Relaxed structures from a DFT study of Zn on Ga's site at the Ga core of the 90° Shockley partial in GaP (F-43m)

They can include metastable forms and reference structures, such as a clean host or a free molecule. Learned potentials proposed many of the starting structures, and made any amorphous part.

The defect in the dipole's cell (Ga287P288Zn, charge +2, net moment 1 μB), relaxed in r2SCAN:
576
Lattice="18.8726 -18.9398 0.0166 21.1277 18.9398 -0.0294 0 0 15.4207" pbc="T T T"
P 19.644 -16.179 0.018
Ga 21.843 -15.374 0.023
P 15.072 -13.02 0.014
P 21.747 -13.014 0.013
Ga 17.304 -12.228 0.014
Ga 23.937 -12.182 0.007
P 10.557 -9.868 0.023
P 17.276 -9.862 0.007
Ga 19.505 -9.074 0.005
Ga 28.374 -5.955 0.016
Ga 8.279 -5.88 0.02
P 28.439 -3.59 0.011
P 8.211 -3.505 0.023
Ga 3.664 -2.759 0.022
Ga 1.062 0.399 0.025
Zn 13.851 0.631 -0.007
P 34.08 2.71 0.005
P 7.331 2.79 0
Ga 36.307 3.558 -0.008
P 16.058 5.943 -0.007
P 22.678 5.923 -0.008
P 29.427 5.859 0.033
Ga 18.27 6.717 -0.01
Ga 24.921 6.704 0
Ga 31.674 6.677 0.002
P 11.668 9.062 -0.012
P 18.292 9.07 -0.003
P 24.957 9.072 -0.002
Ga 13.879 9.821 0.021
Ga 20.504 9.865 -0.009
Ga 27.195 9.863 0.012
P 20.467 12.226 -0.01
P 27.176 12.238 -0.002
Ga 16.052 12.946 -0.009
Ga 22.683 13.017 -0.011
P 22.576 15.378 -0.017
Ga 18.129 16.148 -0.02
P 3.319 -0.403 0.087
Ga 7.672 0.426 0.085
Ga 29.411 3.471 0.086
P 13.853 12.164 0.065
Ga 30.661 -2.892 0.221
P 31.265 -0.6 0.748
P 33.331 -0.601 1.642
Ga 10.663 0.649 1.718
P 11.769 -3.464 1.82
Ga 23.403 0.407 1.846
P 16.326 -16.175 1.939
Ga 18.542 -15.374 1.946
P 18.428 -13.017 1.939
P 25.036 -12.973 1.921
Ga 13.912 -12.264 1.942
Ga 20.642 -12.224 1.939
P 13.909 -9.877 1.935
P 20.611 -9.865 1.93
P 27.213 -9.842 1.915
Ga 16.154 -9.082 1.936
Ga 22.822 -9.066 1.93
Ga 29.436 -9.127 1.924
P 29.431 -6.797 1.931
P 16.196 -6.708 1.933
P 22.855 -6.709 1.923
P 9.447 -6.649 1.944
Ga 11.705 -5.855 1.886
Ga 18.443 -5.923 1.927
Ga 25.07 -5.931 1.922
P 18.568 -3.556 1.924
P 25.164 -3.571 1.914
Ga 33.754 -2.923 1.931
Ga 20.817 -2.753 1.914
Ga 27.379 -2.82 1.931
Ga 14.103 -2.735 1.895
P 27.703 -0.461 1.86
P 14.488 -0.404 1.925
P 21.137 -0.399 1.89
Ga 16.743 0.388 1.907
Ga 37.764 0.408 1.899
P 4.073 2.764 1.932
P 17.006 2.75 1.902
P 23.688 2.759 1.902
P 10.498 2.936 1.878
Ga 32.837 3.428 1.932
Ga 25.971 3.521 1.913
Ga 6.231 3.625 1.909
Ga 19.235 3.551 1.908
Ga 12.726 3.665 1.911
P 32.791 5.831 1.921
P 19.349 5.912 1.917
P 26.048 5.894 1.921
P 12.746 5.992 1.923
Ga 14.97 6.715 1.923
Ga 21.573 6.714 1.919
Ga 8.352 6.766 1.879
P 14.98 9.057 1.944
P 21.611 9.077 1.921
P 28.331 9.058 1.94
Ga 17.186 9.843 1.926
Ga 23.839 9.87 1.923
P 17.15 12.196 1.928
P 23.816 12.238 1.92
Ga 19.349 13 1.918
Ga 26.046 13.041 1.927
P 19.24 15.359 1.908
Ga 21.434 16.166 1.908
P 21.123 18.528 1.917
Ga 9.436 -9.047 1.954
Ga 31.629 -6.052 2.036
P 4.838 -3.529 1.955
Ga 7.07 -2.691 1.983
Ga 4.467 0.413 1.993
Ga 28.306 6.666 1.964
P 6.779 -0.325 2.118
P 30.487 2.653 2.065
P 31.589 -3.716 2.17
Ga 29.857 0.364 2.372
P 11.319 -0.399 3.681
Ga 26.596 0.385 3.739
Ga 34.304 0.384 3.716
Ga 26.109 -9.1 3.848
P 26.114 -6.763 3.85
P 12.815 -6.655 3.841
P 19.547 -6.718 3.85
Ga 21.77 -5.918 3.849
P 28.329 -3.764 3.845
P 21.89 -3.557 3.84
Ga 17.465 -2.755 3.846
Ga 24.115 -2.765 3.837
Ga 10.716 -2.72 3.793
P 24.387 -0.408 3.809
P 36.604 -0.417 3.764
Ga 20.058 0.403 3.831
P 34.051 2.732 3.838
P 13.739 2.782 3.825
P 20.326 2.758 3.832
Ga 36.301 3.546 3.829
Ga 15.958 3.558 3.833
Ga 22.577 3.556 3.83
Ga 9.423 3.732 3.842
P 16.04 5.912 3.85
P 22.686 5.921 3.841
P 9.45 6.047 3.813
Ga 18.257 6.699 3.844
Ga 24.93 6.709 3.846
Ga 11.665 6.767 3.846
P 18.284 9.054 3.85
P 24.971 9.083 3.847
Ga 20.496 9.856 3.848
P 20.461 12.216 3.846
Ga 22.675 13.01 3.845
P 22.563 15.37 3.837
Ga 18.129 16.167 3.827
P 19.653 -16.18 3.872
Ga 21.852 -15.376 3.879
P 15.068 -13.031 3.865
P 21.744 -13.021 3.867
Ga 17.301 -12.237 3.864
Ga 23.941 -12.22 3.863
P 10.556 -9.878 3.876
P 17.278 -9.872 3.859
P 23.905 -9.871 3.856
Ga 19.506 -9.081 3.857
Ga 12.792 -9.049 3.858
Ga 28.335 -6.083 3.858
Ga 15.082 -5.898 3.858
Ga 8.331 -5.804 3.879
P 34.844 -3.621 3.875
P 15.176 -3.525 3.857
P 8.343 -3.384 3.887
Ga 3.645 -2.766 3.873
P 3.334 -0.404 3.885
P 17.784 -0.4 3.855
Ga 1.091 0.402 3.853
Ga 13.532 0.429 3.86
P 27.068 2.714 3.865
P 7.262 2.896 3.865
P 29.422 5.852 3.918
Ga 31.675 6.665 3.857
P 11.663 9.094 3.852
Ga 13.886 9.811 3.879
Ga 27.213 9.888 3.86
P 13.87 12.144 3.921
P 27.215 12.279 3.851
Ga 16.052 12.962 3.862
Ga 29.397 3.464 3.983
Ga 30.445 -2.92 4.099
Ga 7.716 0.597 4.141
P 29.877 -0.613 4.642
Ga 9.928 0.625 5.239
P 27.8 -0.604 5.506
P 33.425 -0.468 5.691
Ga 23.37 0.417 5.749
Ga 37.737 0.397 5.704
P 10.509 2.861 5.703
Ga 12.702 3.62 5.736
P 21.132 18.537 5.742
P 16.304 -16.183 5.788
Ga 18.528 -15.386 5.796
P 18.419 -13.026 5.794
P 25.032 -12.97 5.807
Ga 13.946 -12.227 5.794
Ga 20.635 -12.234 5.795
P 13.926 -9.854 5.782
P 20.605 -9.873 5.787
P 27.214 -9.837 5.781
Ga 9.437 -9.05 5.804
Ga 16.168 -9.075 5.785
Ga 22.815 -9.076 5.782
Ga 29.432 -9.107 5.8
P 29.43 -6.773 5.806
P 9.448 -6.652 5.804
P 16.208 -6.708 5.774
P 22.844 -6.722 5.778
Ga 25.058 -5.956 5.777
Ga 11.705 -5.854 5.786
Ga 18.451 -5.923 5.775
P 4.807 -3.56 5.795
P 18.576 -3.559 5.763
P 25.132 -3.605 5.773
P 11.759 -3.456 5.79
Ga 27.342 -2.911 5.756
Ga 20.823 -2.755 5.766
Ga 33.736 -2.832 5.788
Ga 7.022 -2.717 5.803
Ga 14.081 -2.721 5.805
P 21.13 -0.401 5.757
Ga 16.704 0.404 5.795
P 4.06 2.768 5.801
P 17.011 2.755 5.767
P 23.668 2.767 5.766
Ga 19.247 3.55 5.763
Ga 25.938 3.548 5.767
Ga 32.92 3.535 5.805
Ga 6.224 3.627 5.811
P 19.349 5.911 5.771
P 26.037 5.913 5.781
P 32.841 5.902 5.783
P 12.746 5.959 5.759
Ga 14.963 6.707 5.779
Ga 21.576 6.707 5.769
Ga 28.292 6.69 5.819
Ga 8.352 6.767 5.757
P 14.979 9.05 5.803
P 21.609 9.069 5.774
P 28.326 9.073 5.794
Ga 17.188 9.833 5.778
Ga 23.837 9.857 5.775
P 17.158 12.183 5.779
P 23.805 12.223 5.772
Ga 19.35 13.006 5.771
Ga 26.032 13.018 5.774
P 19.24 15.369 5.759
Ga 21.436 16.173 5.764
Ga 31.637 -6.04 5.861
P 31.606 -3.7 5.946
P 6.517 -0.39 5.906
P 14.396 -0.357 5.879
Ga 4.313 0.405 5.853
P 30.683 2.699 5.925
Ga 31.286 0.406 6.228
P 9.879 -0.373 7.433
Ga 10.425 -2.705 7.641
P 24.539 -0.405 7.614
Ga 26.848 0.389 7.573
Ga 34.541 0.369 7.573
Ga 9.474 3.665 7.64
P 19.64 -16.18 7.729
Ga 21.837 -15.375 7.737
P 15.072 -13.022 7.724
P 21.744 -13.014 7.725
Ga 17.305 -12.232 7.724
Ga 23.933 -12.182 7.721
P 10.557 -9.87 7.734
P 17.278 -9.868 7.715
P 23.917 -9.834 7.713
Ga 12.8 -9.07 7.714
Ga 19.506 -9.077 7.714
Ga 26.127 -9.054 7.706
P 12.841 -6.689 7.694
P 19.546 -6.713 7.706
P 26.155 -6.704 7.709
Ga 28.374 -5.953 7.726
Ga 8.269 -5.89 7.732
Ga 15.101 -5.923 7.703
Ga 21.772 -5.916 7.705
P 15.225 -3.556 7.692
P 21.896 -3.551 7.695
P 28.439 -3.588 7.721
P 34.837 -3.646 7.702
P 8.189 -3.518 7.735
Ga 3.66 -2.76 7.735
Ga 17.497 -2.769 7.695
Ga 24.125 -2.752 7.694
P 17.825 -0.416 7.679
P 36.75 -0.424 7.665
Ga 1.058 0.398 7.737
Ga 20.063 0.405 7.676
P 27.104 2.734 7.67
P 34.08 2.709 7.715
P 7.33 2.79 7.714
P 20.328 2.759 7.693
P 13.767 2.906 7.694
Ga 15.998 3.603 7.695
Ga 22.573 3.563 7.694
Ga 36.308 3.556 7.702
P 16.059 5.945 7.707
P 22.678 5.922 7.702
P 29.427 5.859 7.743
P 9.456 5.995 7.67
Ga 11.667 6.734 7.687
Ga 18.274 6.718 7.701
Ga 24.921 6.702 7.709
Ga 31.674 6.676 7.712
P 11.667 9.065 7.698
P 18.292 9.07 7.708
P 24.955 9.069 7.708
Ga 13.879 9.821 7.732
Ga 20.505 9.865 7.702
Ga 27.192 9.858 7.722
P 20.466 12.225 7.7
P 27.169 12.231 7.709
Ga 16.052 12.947 7.701
Ga 22.682 13.016 7.7
P 22.573 15.377 7.694
Ga 18.13 16.148 7.691
P 3.313 -0.404 7.799
Ga 7.618 0.421 7.808
Ga 13.481 0.605 7.839
Ga 29.412 3.471 7.796
P 13.853 12.165 7.775
Ga 30.661 -2.891 7.932
P 31.265 -0.6 8.459
Ga 11.032 0.628 9.179
P 33.332 -0.601 9.352
P 11.768 -3.454 9.518
P 25.035 -12.975 9.633
P 13.909 -9.879 9.646
P 20.611 -9.865 9.642
P 27.212 -9.842 9.626
Ga 16.156 -9.089 9.643
Ga 22.821 -9.065 9.642
Ga 29.433 -9.123 9.634
P 29.43 -6.794 9.641
P 16.202 -6.718 9.636
P 22.854 -6.708 9.635
Ga 18.446 -5.928 9.633
Ga 25.069 -5.929 9.634
Ga 11.708 -5.849 9.593
P 18.576 -3.562 9.627
P 25.163 -3.569 9.625
Ga 33.754 -2.923 9.642
Ga 20.824 -2.754 9.62
Ga 27.378 -2.819 9.641
Ga 14.108 -2.741 9.595
P 27.702 -0.46 9.571
P 14.579 -0.401 9.627
P 21.153 -0.4 9.588
Ga 16.814 0.407 9.61
Ga 23.414 0.408 9.551
Ga 37.765 0.408 9.612
P 4.07 2.762 9.644
P 17.028 2.762 9.621
P 23.691 2.76 9.612
P 10.538 2.884 9.563
Ga 32.837 3.427 9.643
Ga 25.973 3.522 9.623
Ga 6.229 3.62 9.619
Ga 19.255 3.559 9.622
Ga 12.716 3.694 9.629
P 32.791 5.83 9.632
P 19.355 5.917 9.628
P 26.05 5.895 9.631
P 12.759 6.013 9.631
Ga 14.98 6.726 9.638
Ga 21.578 6.717 9.63
Ga 8.351 6.766 9.589
P 21.612 9.079 9.632
P 28.332 9.059 9.65
Ga 17.19 9.848 9.638
Ga 23.84 9.871 9.634
P 17.152 12.2 9.639
P 23.815 12.237 9.631
Ga 19.351 13.002 9.63
Ga 26.044 13.039 9.639
P 19.241 15.361 9.619
Ga 21.434 16.167 9.621
P 21.125 18.528 9.632
P 16.325 -16.175 9.651
Ga 18.541 -15.374 9.658
P 18.427 -13.017 9.651
Ga 13.912 -12.265 9.653
Ga 20.641 -12.225 9.651
Ga 9.437 -9.045 9.665
P 9.449 -6.646 9.654
Ga 31.628 -6.051 9.746
P 4.833 -3.533 9.667
Ga 7.063 -2.694 9.7
Ga 4.456 0.41 9.71
Ga 28.307 6.667 9.675
P 14.985 9.064 9.654
P 6.758 -0.333 9.841
P 30.486 2.653 9.775
P 31.588 -3.715 9.881
Ga 29.856 0.364 10.083
P 11.357 -0.371 11.305
Ga 34.304 0.384 11.427
P 12.817 -6.65 11.548
P 15.191 -3.54 11.547
Ga 17.478 -2.76 11.549
Ga 24.115 -2.763 11.549
Ga 10.742 -2.68 11.496
P 17.841 -0.408 11.549
P 24.385 -0.406 11.521
P 36.603 -0.417 11.476
Ga 20.094 0.404 11.534
Ga 26.596 0.385 11.451
P 34.051 2.732 11.549
P 13.748 2.779 11.523
P 20.336 2.761 11.547
Ga 36.3 3.546 11.54
Ga 22.583 3.559 11.543
Ga 9.445 3.707 11.51
P 9.457 6.031 11.509
P 22.565 15.371 11.55
Ga 18.129 16.168 11.538
P 19.653 -16.179 11.584
Ga 21.853 -15.377 11.59
P 15.067 -13.031 11.576
P 21.744 -13.022 11.579
Ga 17.301 -12.236 11.576
Ga 23.941 -12.22 11.573
P 10.557 -9.876 11.586
P 17.277 -9.872 11.57
P 23.905 -9.871 11.567
Ga 19.505 -9.08 11.568
Ga 26.109 -9.099 11.558
Ga 12.792 -9.045 11.567
P 26.114 -6.763 11.561
P 19.546 -6.717 11.561
Ga 28.335 -6.083 11.569
Ga 15.087 -5.907 11.556
Ga 21.77 -5.916 11.56
Ga 8.338 -5.794 11.588
P 28.328 -3.764 11.556
P 21.889 -3.555 11.551
P 34.844 -3.62 11.586
P 8.36 -3.374 11.593
Ga 3.647 -2.767 11.586
P 3.337 -0.404 11.608
Ga 1.094 0.402 11.57
Ga 13.564 0.414 11.556
P 27.068 2.714 11.577
P 7.276 2.887 11.566
Ga 15.96 3.558 11.551
P 16.045 5.913 11.561
P 22.69 5.924 11.552
P 29.422 5.854 11.629
Ga 18.26 6.701 11.557
Ga 24.933 6.711 11.557
Ga 31.676 6.666 11.568
Ga 11.664 6.774 11.551
P 11.662 9.1 11.559
P 18.286 9.056 11.56
P 24.974 9.086 11.558
Ga 13.886 9.813 11.589
Ga 20.498 9.857 11.56
Ga 27.216 9.892 11.57
P 13.87 12.146 11.632
P 20.462 12.218 11.557
P 27.221 12.284 11.561
Ga 16.052 12.964 11.572
Ga 22.676 13.01 11.556
Ga 29.397 3.465 11.694
Ga 30.444 -2.92 11.81
Ga 7.732 0.586 11.842
P 29.875 -0.613 12.353
Ga 9.973 0.652 12.881
P 27.799 -0.604 13.218
P 33.424 -0.468 13.402
Ga 37.736 0.398 13.416
P 10.518 2.879 13.398
Ga 12.714 3.628 13.435
P 16.304 -16.182 13.5
Ga 18.529 -15.384 13.508
P 18.419 -13.024 13.506
P 25.037 -12.972 13.514
Ga 13.946 -12.225 13.504
Ga 20.635 -12.232 13.506
P 13.925 -9.851 13.492
P 20.604 -9.872 13.499
P 27.216 -9.844 13.487
Ga 16.167 -9.071 13.495
Ga 22.815 -9.075 13.492
Ga 29.433 -9.108 13.51
Ga 9.439 -9.045 13.514
P 29.43 -6.774 13.517
P 16.205 -6.704 13.484
P 22.843 -6.72 13.489
P 9.453 -6.646 13.512
Ga 25.057 -5.956 13.489
Ga 18.449 -5.92 13.486
Ga 11.709 -5.839 13.494
P 4.817 -3.556 13.506
P 18.575 -3.557 13.476
P 25.13 -3.604 13.485
P 11.774 -3.44 13.495
Ga 27.341 -2.911 13.467
Ga 20.822 -2.753 13.478
Ga 33.735 -2.832 13.498
Ga 7.038 -2.717 13.509
Ga 14.11 -2.732 13.495
P 14.495 -0.404 13.495
P 21.132 -0.399 13.478
Ga 16.751 0.386 13.471
Ga 23.371 0.418 13.465
P 17.011 2.749 13.482
P 4.069 2.767 13.508
P 23.67 2.768 13.48
Ga 19.241 3.549 13.476
Ga 25.939 3.549 13.479
Ga 32.92 3.536 13.516
Ga 6.234 3.624 13.509
P 19.352 5.911 13.482
P 26.038 5.915 13.492
P 32.841 5.903 13.493
P 12.747 5.967 13.459
Ga 14.964 6.711 13.488
Ga 21.577 6.708 13.481
Ga 28.293 6.693 13.53
Ga 8.359 6.759 13.454
P 14.98 9.053 13.513
P 21.611 9.07 13.485
P 28.328 9.076 13.505
Ga 17.189 9.834 13.488
Ga 23.839 9.86 13.486
P 17.158 12.184 13.489
P 23.809 12.225 13.482
Ga 19.351 13.007 13.482
Ga 26.037 13.021 13.484
P 19.24 15.37 13.47
Ga 21.436 16.174 13.475
P 21.13 18.537 13.455
Ga 31.637 -6.04 13.572
P 6.55 -0.389 13.623
Ga 4.335 0.406 13.569
P 30.683 2.699 13.635
P 31.606 -3.7 13.656
Ga 31.285 0.406 13.939
P 10.014 -0.33 15.161
P 24.535 -0.405 15.331
Ga 26.845 0.389 15.286
Ga 34.54 0.369 15.283
Ga 9.464 3.675 15.328
P 23.918 -9.835 15.422
Ga 12.8 -9.065 15.423
Ga 26.13 -9.058 15.413
P 12.84 -6.684 15.404
P 19.543 -6.709 15.418
P 26.156 -6.708 15.418
Ga 15.101 -5.916 15.417
Ga 21.77 -5.914 15.417
P 15.223 -3.552 15.409
P 34.837 -3.646 15.412
P 21.892 -3.549 15.409
Ga 17.493 -2.763 15.408
Ga 24.123 -2.752 15.406
Ga 10.454 -2.69 15.363
P 17.813 -0.411 15.403
P 36.748 -0.424 15.375
Ga 20.051 0.403 15.397
P 27.104 2.734 15.381
P 20.324 2.757 15.405
P 13.735 2.897 15.39
Ga 15.96 3.602 15.401
Ga 22.569 3.563 15.406
P 9.458 6.001 15.377
Ga 11.672 6.73 15.394
